Relaxed structures from a DFT study of gaseous RhMeCl2; name: dichloro(methyl)rhodium

They can include metastable forms and fragments. An ion may have rearranged or come apart. Learned potentials proposed many of the starting structures.

The cation of RhMeCl2 (1 C, 2 Cl, 3 H and 1 Rh atoms, charge +1, doublet), relaxed in ωB97X-D3(BJ):
7
pbc="F F F"
Rh 0.279 -0.614 1.01
C 0.313 0.162 -0.825
H 0.456 -0.748 -1.421
H 1.198 0.804 -0.807
H -0.606 0.695 -1.051
Cl -1.644 -1.463 0.959
Cl 0.004 1.166 2.134

The anion of RhMeCl2 (1 C, 2 Cl, 3 H and 1 Rh atoms, charge -1, doublet), relaxed in ωB97X-D3(BJ):
7
pbc="F F F"
Rh 0.129 -0.564 1.103
C -0.061 0.342 -0.659
H -1.06 0.116 -1.05
H 0.696 -0.035 -1.351
H 0.039 1.422 -0.523
Cl 1.165 -2.43 0.226
Cl -0.907 1.148 2.254
